Relaxed structures: amorphous SiO2/HfO2 with an oxide layer of 50% Mo and 50% V

Each slab has the added oxide between SiO2 below and HfO2 above. Learned potentials melted, quenched and relaxed it. DFT then relaxed only its middle, for up to 12 steps.

A slab (Hf24Mo4O118Si24V4), relaxed in r2SCAN:
174
Lattice="10.5 0 0 0 10.5 0 0 0 31" pbc="T T F"
O 8.393 4.509 5.416
O 8.244 7.063 5.406
O 7.973 9.884 5.49
O 0.347 5.81 5.627
O 7.394 2.097 5.758
O 5.726 4.216 5.891
O 3.001 4.612 5.92
Si 9.213 5.822 5.942
O 9.852 1.128 6.094
Si 7.237 3.66 6.194
Si 8.273 8.459 6.247
Si 8.248 0.815 6.266
O 0.649 3.451 6.338
Si 1.443 4.853 6.43
O 4.195 2.248 6.527
Si 4.308 3.884 6.614
O 9.821 8.393 6.684
Si 0.405 1.994 6.974
O 1.873 1.411 7.225
O 1.326 9.439 7.494
Si 3.43 1.327 7.615
O 9.158 5.789 7.569
O 7.431 8.527 7.663
O 3.8 10.243 7.719
O 7.784 0.582 7.82
O 7.485 3.846 7.807
O 1.698 5.361 7.961
Si 0.031 8.687 8.087
O 4.382 4.26 8.218
O 3.086 7.684 8.281
Si 2.68 9.255 8.342
O 10.147 2.132 8.37
Si 8.338 4.94 8.665
Si 7.905 9.722 8.701
Si 1.965 6.646 8.9
O 0.535 7.417 8.957
O 9.495 9.501 9.031
O 3.798 1.893 9.087
O 7.394 5.964 9.442
Si 4.379 3.331 9.554
O 9.257 4.146 9.74
O 2.133 9.957 9.685
Si 9.993 2.705 9.881
O 7.081 9.707 10.091
O 5.807 3.333 10.322
O 2.306 6.516 10.491
O 0.877 2.925 10.671
O 3.284 3.674 10.674
O 9.188 1.686 10.849
O 5.511 7.054 10.841
Si 7.012 6.421 10.928
O 4.11 9.451 11.16
Si 2.594 10.025 11.207
O 8.01 7.633 11.401
Si 2.246 2.698 11.464
Si 7.394 9.14 11.612
O 2.503 1.079 11.689
Si 4.82 8.152 11.831
Si 6.314 3.632 11.851
O 7.043 5.09 11.871
O 1.695 8.862 11.931
Si 2.142 7.269 11.951
Si 8.507 1.403 12.293
O 8.216 10.308 12.348
O 7.237 2.408 12.36
O 3.649 7.335 12.599
O 6.083 8.87 12.555
O 5.051 3.691 12.846
O 1.094 6.399 12.808
O 2.371 3.35 12.946
O 9.408 1.628 13.642
Si 3.731 3.743 13.74
O 9.684 4.374 13.859
O 8.964 7.018 13.978
Mo 10.271 5.958 14.088
O 3.543 5.188 14.439
O 3.911 2.619 14.923
O 1.86 8.207 14.946
O 1.1 2.068 15.092
O 5.107 7.346 15.246
V 9.86 1.805 15.349
O 6.06 10.01 15.601
O 7.659 1.808 15.717
O 3.08 0.127 15.821
V 2.672 1.745 15.782
O 0.395 6.059 15.813
V 4.227 5.824 15.959
O 9.938 0.39 16.138
O 5.074 4.609 16.5
Mo 1.515 7.557 16.452
Mo 5.835 8.263 16.644
Mo 6.7 0.776 16.725
O 9.765 2.971 16.739
O 2.742 6.093 16.843
O 7.471 7.939 16.784
O 0.018 8.42 17.079
O 2.668 1.982 17.433
O 2.567 8.575 17.552
O 5.517 1.71 17.738
O 5.16 6.901 17.717
O 7.901 10.447 17.72
O 5.123 9.584 17.9
Hf 3.173 10.434 17.951
Hf 9.896 9.87 18.278
V 9.213 2.988 18.398
O 7.574 3.257 18.366
O 1.254 0.054 18.904
O 9.415 1.434 19.219
O 10.051 4.148 19.304
O 4.993 4.476 19.62
O 9.477 8.574 19.632
Hf 5.951 2.627 19.686
Hf 5.401 6.549 19.696
O 3.708 0.537 19.81
O 4.008 8.065 19.917
O 6.591 8.273 19.977
O 7.316 5.994 20.148
O 6.707 0.795 20.179
O 2.178 5.118 20.154
Hf 5.331 9.786 20.351
Hf 1.762 0.719 20.839
O 7.507 3.069 20.927
Hf 8.289 7.865 21.019
Hf 0.537 4.44 21.072
Hf 8.563 1.196 21.227
O 2.063 2.76 21.182
Hf 3.6 4.194 21.181
O 10.404 0.188 21.477
O 4.904 2.672 21.491
Hf 2.858 7.67 21.524
O 9.428 5.733 21.647
O 4.497 6.132 21.629
O 2.197 9.484 21.608
O 10.066 2.712 21.775
Hf 7.575 4.886 21.766
O 8.138 9.752 21.807
O 1.337 6.482 22.058
O 5.083 9.381 22.161
O 6.965 6.748 22.741
O 9.196 7.919 22.979
O 8.556 3.932 23.249
O 3.451 4.35 23.297
O 6.082 0.969 23.406
O 8.789 1.073 23.435
O 5.979 4.416 23.416
O 3.518 7.82 23.421
Hf 9.876 9.88 23.371
O 3.468 0.971 23.457
O 0.697 4.443 23.64
Hf 0.027 6.439 23.623
Hf 4.958 2.697 23.793
Hf 5.064 6.23 23.823
Hf 10.126 2.641 23.9
O 0.768 0.784 23.965
Hf 4.865 9.91 24.136
O 0.79 8.388 24.17
Hf 7.639 7.652 24.494
O 5.664 8.179 24.625
Hf 7.551 4.344 24.818
O 8.943 6.076 24.83
Hf 2.244 4.446 24.942
O 8.379 9.551 24.933
Hf 7.418 1.03 24.971
Hf 2.344 1.167 25.104
Hf 2.485 7.793 25.079
O 3.591 2.767 25.333
O 6.312 2.783 25.301
O 6.513 6.018 25.32
O 3.67 6.058 25.342
O 1.215 6.202 25.384
O 8.787 2.7 25.453
O 1.113 2.776 25.505
O 3.045 9.748 25.528
O 5.802 0.087 25.711

A slab (Hf24Mo4O118Si24V4), relaxed in r2SCAN:
174
Lattice="10.5 0 0 0 10.5 0 0 0 30" pbc="T T F"
O 4.413 2.258 5.057
O 3.94 5.146 5.107
O 2.058 3.404 5.246
O 4.41 7.723 5.362
O 5.436 10.142 5.449
O 2.868 0.084 5.518
O 1.858 6.798 5.517
Si 3.628 3.621 5.591
O 9.622 7.086 5.565
O 7.02 7.79 5.723
Si 4.308 0.776 5.806
O 0.536 1.276 5.755
Si 3.434 6.524 5.843
O 0.703 9.109 5.936
Si 5.616 8.594 6.012
O 10.113 3.799 6.087
Si 0.883 2.815 6.175
O 7.891 5.193 6.196
Si 0.564 7.515 6.193
Si 8.194 6.815 6.317
Si 1.424 10.497 6.254
O 8.135 2.381 6.908
Si 8.693 3.921 6.86
O 3.928 3.719 7.18
O 4.317 1.161 7.398
O 3.536 6.479 7.453
O 5.439 8.671 7.629
O 1.507 2.741 7.691
O 0.491 7.145 7.79
O 1.609 0.13 7.876
O 6.822 0.281 7.926
O 8.406 7.182 7.897
Si 4.563 2.6 8.135
Si 7.302 1.797 8.192
O 6.127 2.892 8.232
O 8.848 4.271 8.421
Si 1.221 1.483 8.679
Si 9.74 7.282 8.836
Si 6.03 9.64 8.78
O 10.179 1.569 9.004
Si 3.538 6.245 9.071
O 5.117 6.383 9.519
O 3.059 4.773 9.587
O 9.737 8.738 9.55
O 4.856 10.457 9.579
O 7.813 1.734 9.736
O 4.261 2.603 9.761
O 6.872 8.857 9.895
O 2.202 1.481 9.954
Si 8.887 4.669 9.966
O 9.733 6.079 9.967
O 2.515 7.125 9.99
O 2.542 9.598 10.005
Si 3.439 0.405 10.271
Si 9.304 1.775 10.334
O 7.365 4.964 10.391
Si 3.765 3.853 10.713
Si 6.004 5.75 10.741
O 9.487 3.362 10.814
Si 2.251 8.383 10.976
Si 9.822 9.283 11.094
O 9.674 0.438 11.213
O 5.013 4.64 11.403
Si 6.952 8.499 11.482
O 0.745 8.634 11.584
O 6.467 6.965 11.707
O 3.83 0.499 11.854
O 8.514 8.706 11.893
O 2.82 3.413 11.957
O 3.41 8.413 12.136
O 5.933 9.415 12.337
Si 4.357 9.666 12.636
O 1.232 1.466 13.158
Mo 2.057 2.84 13.592
O 0.749 4.194 13.632
O 0.056 6.806 13.76
O 3.776 2.269 14.231
O 4.161 9.834 14.229
O 1.455 9.158 14.302
V 10.335 5.45 14.516
O 8.499 5.263 14.699
O 3.324 7.237 14.943
Mo 2.818 8.886 15.23
O 8.382 2.187 15.273
O 1.843 2.834 15.525
O 5.72 5.863 15.549
V 3.762 1.693 15.928
V 7.424 5.77 15.937
O 0.438 5.587 16.116
O 2.818 0.289 16.289
O 5.339 1.466 16.367
O 7.835 7.273 16.51
O 8.083 10.213 16.474
O 0.031 0.916 16.651
Mo 8.677 1.383 16.712
O 4.642 8.528 16.709
Mo 4.65 6.818 16.838
O 1.938 8.439 16.923
O 3.104 6.104 17.231
O 7.506 4.71 17.287
O 3.555 2.732 17.421
Hf 1.382 2.779 17.465
O 9.829 3.102 17.572
Hf 1.079 6.608 17.778
O 10.209 8.13 17.777
O 7.452 2.066 17.931
Hf 0.837 9.927 17.867
Hf 8.142 8.764 17.962
O 5.566 6.578 18.347
Hf 5.448 2.465 18.381
V 8.845 4.24 18.451
O 1.486 4.486 18.492
O 1.474 1.254 18.724
O 6.415 9.305 18.706
O 9.682 5.743 18.789
O 9.418 10.236 18.867
O 5.438 4.155 19.382
O 4.974 1.05 19.567
O 1.967 6.726 19.65
O 1.892 9.468 19.565
O 8.47 3.691 19.884
O 8.344 7.971 19.867
Hf 5.476 5.921 20.383
Hf 5.54 9.799 20.375
O 2.521 2.842 20.514
Hf 2.032 4.701 20.456
O 4.479 7.907 20.511
Hf 2.124 0.954 20.658
Hf 9.249 6.435 20.812
Hf 9.259 9.62 20.782
Hf 2.417 8.171 20.958
O 0.065 8.041 21.143
O 7.317 5.739 21.168
O 0.346 0.272 21.303
O 0.279 5.142 21.287
O 3.769 5.348 21.259
O 3.593 10.18 21.308
O 7.333 10.163 21.251
O 2.064 1.398 22.914
O 5.565 1.396 22.912
O 9.066 1.395 22.912
O 2.064 6.649 22.922
O 5.563 6.646 22.917
O 9.069 6.645 22.92
O 2.066 4.122 23.114
O 5.565 4.122 23.113
O 9.068 4.12 23.112
O 2.067 9.371 23.111
O 5.567 9.37 23.109
O 9.07 9.369 23.112
Hf 0.317 5.236 23.406
Hf 3.816 5.237 23.405
Hf 7.317 5.234 23.403
Hf 0.318 10.485 23.399
Hf 3.817 10.485 23.397
Hf 7.319 10.483 23.396
Hf 2.065 2.649 24.5
Hf 5.566 2.646 24.498
Hf 9.067 2.646 24.498
Hf 2.067 7.901 24.504
Hf 5.567 7.899 24.501
Hf 9.069 7.899 24.503
O 0.314 1.353 24.871
O 3.818 1.354 24.868
O 7.316 1.354 24.866
O 0.316 3.794 24.928
O 3.815 3.795 24.928
O 7.316 3.795 24.926
O 0.314 6.603 24.88
O 3.822 6.605 24.877
O 7.314 6.606 24.871
O 0.319 9.045 24.927
O 3.816 9.047 24.924
O 7.318 9.047 24.923

A slab (Hf24Mo4O118Si24V4), relaxed in r2SCAN:
174
Lattice="10.5 0 0 0 10.5 0 0 0 30" pbc="T T F"
O 0.461 9.756 5.014
O 0.655 1.933 5.119
O 9.621 7.134 5.209
O 3.019 0.403 5.446
O 9.746 4.379 5.513
Si 1.363 0.512 5.623
Si 9.87 8.713 5.707
O 8.379 9.39 5.697
Si 10.28 2.947 6.104
O 5.738 10.232 6.126
Si 9.252 5.818 6.157
Si 4.124 10.233 6.504
O 8.962 2.128 6.642
O 7.651 5.815 6.562
O 4.944 6.432 6.64
O 3.642 8.702 6.564
Si 7.14 9.61 6.754
O 2.16 6.698 7.103
O 1.25 0.537 7.239
O 0.056 8.493 7.16
Si 3.674 7.267 7.275
O 0.745 3.134 7.419
Si 6.43 6.566 7.355
O 6.796 8.162 7.418
O 10.139 5.967 7.513
Si 0.728 7.141 7.756
O 7.773 0.113 7.868
O 4.055 0.388 7.997
Si 8.644 1.46 8.094
Si 0.999 1.764 8.276
O 10.037 1.373 8.943
O 7.641 2.442 8.889
O 6.143 5.999 8.876
O 3.961 7.389 8.87
O 2.275 1.813 9.209
O 0.782 7.506 9.337
Si 3.79 1.106 9.564
O 5.479 1.051 9.761
Si 4.92 6.456 9.815
Si 6.777 1.875 10.127
O 4.347 5.09 10.487
O 3.275 10.341 10.535
Si 0.141 8.203 10.634
O 9.587 9.443 10.553
O 3.863 2.506 10.78
O 6.395 3.257 10.933
O 7.768 0.901 10.978
O 5.4 7.383 11.051
Si 4.828 3.68 11.179
O 9.7 7.085 11.344
Si 9.007 0.091 11.549
O 1.421 8.631 11.532
Si 2.666 9.646 11.818
O 10.257 1.043 11.897
O 10.208 4.703 12.214
Si 9.351 6.054 12.48
Si 5.126 7.908 12.527
O 1.53 2.742 12.592
O 7.781 5.634 12.596
O 3.795 8.789 12.63
O 5.112 4.135 12.809
O 2.243 5.201 12.809
O 2.071 0.179 12.935
Si 0.929 1.283 12.938
Si 0.981 4.17 13.008
O 8.544 10.023 13.014
O 6.459 8.558 13.091
O 8.07 2.996 13.245
O 4.838 1.173 13.279
Mo 6.937 4.2 13.506
O 4.869 6.644 13.585
O 9.862 6.697 13.898
Si 7.445 9.418 14.012
Mo 3.471 5.586 14.12
O 0.289 1.407 14.468
O 0.59 4.103 14.611
V 5.29 1.174 14.788
O 6.234 2.641 15.006
O 6.52 10.359 14.956
O 3.794 4.173 15.105
O 7.178 4.813 15.144
O 2.571 6.557 15.149
O 8.28 8.487 15.056
Si 9.559 7.555 15.209
V 0.186 2.714 15.603
O 3.898 1.421 15.834
O 0.376 8.354 15.76
O 9.137 2.897 16.285
O 9.201 6.468 16.412
O 3.302 8.729 16.399
O 1.464 2.558 16.666
Hf 7.108 3.203 16.824
O 5.609 6.936 16.75
Hf 3.528 3.123 16.903
V 1.634 8.785 16.923
V 4.79 8.25 17.295
O 9.179 0.284 17.377
O 5.299 4.155 17.414
O 2.527 4.811 17.415
O 1.411 10.306 17.476
O 6.085 1.638 17.554
O 5.858 9.411 17.82
O 7.676 4.877 18.061
Mo 8.996 6.285 18.195
O 1.539 7.809 18.361
O 10.46 5.419 18.736
Hf 5.673 5.666 18.726
O 9.549 7.882 18.683
O 8.078 2.37 18.797
O 4.186 7.429 18.767
O 3.626 2.203 18.855
Mo 9.107 0.794 18.966
Hf 2.129 5.787 18.99
Hf 5.375 0.639 19.091
O 0.273 1.966 19.058
O 7.295 6.982 19.062
O 3.641 10.111 19.06
Hf 1.88 0.582 19.498
O 3.917 5.172 19.648
O 7.834 10.178 19.685
O 10.482 10.147 19.8
O 5.955 4.332 20.265
O 1.86 4.283 20.362
Hf 3.882 3.364 20.522
Hf 0.392 8.293 20.487
Hf 3.864 8.556 20.547
Hf 7.542 3.239 20.602
Hf 0.179 3.275 20.604
Hf 7.207 8.349 20.563
O 5.567 9.641 20.604
O 9.069 4.427 20.716
O 5.54 1.878 20.822
O 2.037 7.052 20.867
O 2.071 9.561 20.853
O 2.143 1.872 21.033
O 5.557 7.166 21.019
O 9.096 1.805 21.072
O 9.091 7.517 21.09
O 0.338 8.291 22.649
O 7.338 8.291 22.649
O 0.335 3.038 22.655
O 3.833 3.039 22.652
O 7.334 3.04 22.653
O 3.836 8.29 22.65
O 0.335 0.511 22.849
O 3.835 0.512 22.845
O 7.337 0.514 22.847
O 0.332 5.763 22.849
O 3.836 5.763 22.848
O 7.333 5.762 22.847
Hf 2.084 1.626 23.137
Hf 5.586 1.627 23.134
Hf 9.087 1.628 23.138
Hf 2.084 6.876 23.133
Hf 5.585 6.878 23.134
Hf 9.083 6.876 23.135
Hf 0.334 4.29 24.239
Hf 3.834 4.29 24.237
Hf 7.332 4.29 24.237
Hf 0.335 9.538 24.236
Hf 3.835 9.54 24.235
Hf 7.336 9.541 24.235
O 2.085 2.995 24.61
O 5.584 2.994 24.607
O 9.086 2.996 24.61
O 2.084 8.245 24.604
O 5.587 8.246 24.605
O 9.085 8.245 24.606
O 2.086 0.186 24.663
O 5.584 0.186 24.659
O 9.084 0.187 24.664
O 2.084 5.436 24.66
O 5.584 5.436 24.662
O 9.081 5.436 24.663

A slab (Hf24Mo4O118Si24V4), relaxed in r2SCAN:
174
Lattice="10.5 0 0 0 10.5 0 0 0 30" pbc="T T F"
O 3.448 8.718 5.018
O 6.03 9.548 5.147
O 0.634 7.739 5.172
O 8.596 8.468 5.506
O 4.009 0.845 5.614
Si 2.166 7.961 5.744
Si 4.506 9.771 5.729
O 7.993 0.663 5.779
O 9.42 3.087 5.898
Si 7.485 9.611 5.92
O 9.349 5.873 5.989
O 2.666 6.396 5.97
O 3.148 3.468 6.081
Si 9.773 7.464 6.062
O 10.472 0.589 6.164
Si 9.185 1.55 6.457
Si 3.411 1.947 6.677
Si 9.834 4.478 6.703
Si 2.521 4.906 6.678
O 0.948 4.583 6.852
O 1.863 9.152 6.858
Si 1.078 0.036 7.219
O 2.069 1.305 7.335
O 4.611 9.432 7.327
O 7.209 9.273 7.483
O 10.144 7.732 7.639
O 4.399 2.02 7.974
O 3.348 5.159 8.035
O 8.902 1.745 8.057
O 9.188 4.302 8.191
Si 5.838 8.989 8.281
O 0.243 10.16 8.559
O 5.655 7.423 8.67
Si 10.354 8.644 8.957
Si 9.091 2.986 9.087
Si 5.067 1.209 9.255
O 5.726 10.202 9.344
Si 3.078 4.963 9.663
O 6.183 2.217 9.779
O 8.985 8.681 9.846
O 10.463 2.706 9.939
O 1.061 8.218 9.972
O 1.573 5.474 10.081
Si 5.646 6.692 10.14
O 8.104 3.325 10.279
O 4.301 5.824 10.287
O 7.04 5.869 10.291
O 3.922 1.12 10.389
O 3.07 3.518 10.394
O 9.146 0.602 10.891
Si 10.268 1.716 11.188
Si 6.735 2.961 11.187
Si 8.973 9.537 11.232
Si 3.837 2.43 11.345
O 9.604 5.582 11.25
O 1.162 1.016 11.405
Si 0.719 5.637 11.449
O 5.616 7.742 11.394
Si 7.988 5.516 11.594
Si 1.185 8.458 11.589
O 5.192 3.167 11.807
O 7.6 9.316 12.037
O 10.259 9.063 12.098
O 2.394 9.421 12.104
O 7.211 1.657 12.172
O 1.278 6.962 12.2
O 7.355 4.196 12.286
Si 6.753 8.028 12.507
Si 2.127 0.479 12.584
O 9.789 2.447 12.632
O 1.073 4.455 12.57
O 7.746 6.76 12.645
O 3.203 1.702 12.675
V 0.009 3.707 13.712
Mo 7.816 1.503 13.846
O 1.385 0.4 13.998
O 6.131 8.341 13.991
O 8.94 0.155 14.091
O 9.43 4.858 14.39
O 6.398 1.144 14.654
O 0.901 2.93 14.858
O 8.923 2.437 15.145
O 4.702 6.338 15.15
Hf 0.061 0.931 15.325
O 0.256 6.737 15.31
O 4.016 9.356 15.296
Mo 5.681 7.591 15.64
O 10.423 9.434 15.811
O 7.223 6.776 16.052
Hf 9.032 5.714 16.185
V 0.496 7.998 16.374
O 6.886 9.45 16.437
O 7.576 4.115 16.503
O 2.107 0.427 16.576
Mo 3.344 9.754 16.827
O 7.281 1.508 17.017
V 8.483 2.821 17.035
O 2.102 8.256 17.04
O 9.929 1.379 17.252
O 9.84 4.278 17.335
O 4.795 8.035 17.297
O 9.715 7.41 17.439
O 4.8 0.377 17.496
V 6.746 10.484 17.649
O 8.181 10.117 18.708
O 8.493 2.713 18.919
O 3.331 2.118 19
O 5.908 1.959 19.144
O 3.286 9.74 19.055
O 8.617 5.976 19.242
O 5.811 6.202 19.2
O 0.351 9.499 19.218
Hf 9.874 0.882 19.289
O 0.579 2.572 19.349
O 0.704 5.976 19.297
O 5.872 9.645 19.264
Hf 4.813 7.834 19.379
Mo 4.465 0.906 19.537
Hf 9.875 4.309 19.495
Hf 9.91 7.599 19.505
O 3.111 7.567 20.398
O 3.104 4.273 20.595
Hf 1.872 9.52 20.642
Hf 2.05 2.592 20.714
Hf 7.146 2.622 20.711
Hf 7.107 5.941 20.658
O 8.397 8.01 20.723
Hf 2.05 5.88 20.789
Hf 7.296 9.688 20.751
O 8.453 0.904 20.858
O 8.437 4.197 20.934
O 3.267 0.741 21.027
O 0.704 0.713 21.083
O 5.799 0.784 21.205
O 5.961 4.244 21.192
O 0.629 4.267 21.222
O 0.673 7.813 21.178
O 5.88 7.877 21.168
O 1.79 2.544 22.831
O 7.04 2.534 22.832
O 1.793 6.032 22.826
O 7.042 6.036 22.829
O 1.792 9.535 22.83
O 7.043 9.53 22.831
O 4.515 2.533 23.024
O 9.763 2.538 23.022
O 4.517 6.033 23.022
O 9.766 6.036 23.019
O 4.517 9.533 23.022
O 9.768 9.539 23.024
Hf 0.381 0.789 23.314
Hf 5.631 0.783 23.315
Hf 0.384 4.287 23.312
Hf 5.632 4.285 23.314
Hf 0.384 7.785 23.31
Hf 5.635 7.783 23.315
Hf 3.047 2.535 24.413
Hf 8.297 2.536 24.415
Hf 3.048 6.033 24.41
Hf 8.3 6.034 24.412
Hf 3.048 9.532 24.412
Hf 8.298 9.534 24.413
O 1.754 0.791 24.784
O 4.194 0.782 24.837
O 7.004 0.784 24.785
O 9.445 0.787 24.84
O 1.755 4.291 24.788
O 4.197 4.284 24.838
O 7.006 4.288 24.785
O 9.448 4.286 24.838
O 1.756 7.784 24.782
O 4.197 7.783 24.838
O 7.007 7.785 24.788
O 9.448 7.784 24.834

A slab (Hf24Mo4O118Si24V4), relaxed in r2SCAN:
174
Lattice="10.5 0 0 0 10.5 0 0 0 30" pbc="T T F"
O 6.463 9.793 5.103
O 0.962 0.732 5.156
O 8.982 10.395 5.164
O 8.366 7.775 5.341
O 3.79 0.089 5.384
O 9.45 2.54 5.404
O 7.145 3.904 5.484
O 9.337 5.275 5.714
Si 7.912 9.303 5.682
Si 9.97 1.032 5.764
O 4.889 5.607 5.787
O 4.597 8.189 5.831
Si 5.062 9.721 5.941
Si 2.286 0.317 6.02
O 4.737 3.018 6.027
Si 8.681 3.822 6.051
Si 5.747 4.28 6.218
Si 9.066 6.73 6.395
Si 4.341 6.861 6.692
O 0.046 7.358 6.726
O 1.889 9.407 6.732
O 2.49 1.681 6.894
O 2.732 6.909 7.037
Si 3.699 2.698 7.216
Si 1.471 7.931 7.289
O 7.829 9.237 7.315
O 9.979 0.842 7.38
O 5.452 10.163 7.48
O 8.748 3.639 7.671
O 8.011 6.479 7.655
O 3.157 4.156 7.757
O 6.177 4.528 7.769
O 5.326 6.929 8.001
O 4.516 2.015 8.435
O 0.675 4.201 8.395
Si 6.609 5.971 8.376
Si 6.807 9.943 8.37
O 1.189 8.039 8.846
O 7.729 0.685 8.896
Si 9.375 0.794 8.9
Si 9.716 3.739 8.963
Si 2.154 4.166 9.036
O 9.738 2.232 9.585
O 6.497 9.008 9.647
O 10.038 10.015 9.687
O 2.518 2.801 9.879
O 6.576 6.327 9.946
Si 4.037 2.178 9.99
O 9.261 4.896 10.019
O 2.354 5.416 10.042
Si 0.414 8.694 10.087
Si 5.86 7.754 10.442
O 4.23 7.879 10.394
O 4.153 0.689 10.619
O 9.994 7.487 10.717
O 4.871 3.162 11.014
O 1.718 9.122 10.978
Si 9.653 5.955 11.218
Si 3.064 8.329 11.46
Si 2.099 5.547 11.656
O 0.508 5.35 11.922
O 6.364 7.729 11.989
Si 4.221 0.337 12.208
O 8.4 5.997 12.25
O 2.538 7 12.186
O 0.154 1.66 12.325
Si 4.659 4.052 12.373
O 3.106 4.525 12.393
O 5.785 5.21 12.437
O 3.839 9.302 12.493
Si 6.895 6.378 12.726
O 5.688 0.643 12.773
O 3.014 1.219 12.842
O 8.251 10.262 13.359
Mo 1.256 1.144 13.47
O 7.829 2.439 13.466
O 1.05 9.861 13.681
O 4.809 3.235 13.781
Mo 7.179 0.949 13.898
O 6.887 6.681 14.339
O 1.693 2.669 14.556
O 9.837 8.317 15.23
O 0.451 0.89 15.35
O 5.616 1.43 15.296
V 4.973 3.15 15.543
Mo 0.583 9.353 15.641
O 5.227 4.914 15.727
O 7.869 0.711 15.827
V 5.875 6.529 15.78
O 4.66 7.704 15.925
O 2.13 8.441 15.858
V 1.834 1.924 16.155
O 3.509 2.964 16.238
O 2.805 0.473 16.462
V 6.625 1.053 16.912
Hf 3.642 9.142 17.042
O 6.104 2.819 17.145
O 6.677 6.582 17.209
O 5.591 10.152 17.218
O 1.006 2.821 17.263
O 0.233 9.802 17.334
O 0.876 6.625 17.603
O 7.349 1.057 18.552
O 2.482 8.956 18.631
O 4.811 8.266 18.887
O 4.741 4.814 19.048
O 9.99 4.796 19.044
O 2.05 1.268 19.108
O 10.044 1.291 19.136
O 1.931 4.722 19.139
O 7.245 4.786 19.078
O 7.351 8.29 19.108
Mo 0.675 6.272 19.221
O 4.908 1.289 19.257
Hf 5.958 3.154 19.281
Hf 6.17 6.528 19.327
Hf 0.813 10.096 19.327
Hf 0.864 2.945 19.4
O 10.405 8.114 19.398
Hf 6.093 9.944 19.371
O 2.184 6.714 20.404
Hf 3.422 8.36 20.495
Hf 3.409 1.272 20.609
Hf 8.69 1.254 20.584
O 7.478 2.881 20.632
Hf 8.609 4.737 20.593
Hf 3.412 4.813 20.561
Hf 8.739 8.244 20.596
O 7.532 10.105 20.786
O 2.295 3.015 20.867
O 7.515 6.521 20.857
O 2.25 9.989 20.901
O 4.781 3.14 21.02
O 10.022 3.056 21.029
O 10.004 6.376 21.021
O 4.738 6.575 20.976
O 4.819 9.917 20.998
O 10.029 10.035 21.023
O 3.628 1.273 22.702
O 8.881 1.279 22.688
O 3.629 4.763 22.709
O 8.881 4.775 22.688
O 3.631 8.261 22.702
O 8.883 8.273 22.686
O 0.906 1.275 22.898
O 6.152 1.275 22.886
O 0.906 4.773 22.901
O 6.154 4.773 22.891
O 0.909 8.275 22.893
O 6.155 8.271 22.882
Hf 5.034 3.023 23.188
Hf 10.29 3.025 23.18
Hf 5.036 6.521 23.187
Hf 10.292 6.525 23.176
Hf 5.038 10.021 23.179
Hf 10.293 10.025 23.177
Hf 2.374 1.271 24.289
Hf 7.622 1.275 24.271
Hf 2.372 4.77 24.293
Hf 7.625 4.775 24.273
Hf 2.373 8.27 24.287
Hf 7.624 8.274 24.268
O 8.912 3.028 24.645
O 8.913 6.529 24.64
O 3.665 10.016 24.65
O 8.912 10.025 24.638
O 1.221 3.022 24.717
O 3.665 3.015 24.666
O 6.473 3.025 24.707
O 1.221 6.525 24.713
O 3.664 6.519 24.661
O 6.474 6.528 24.707
O 1.222 10.023 24.714
O 6.473 10.025 24.701
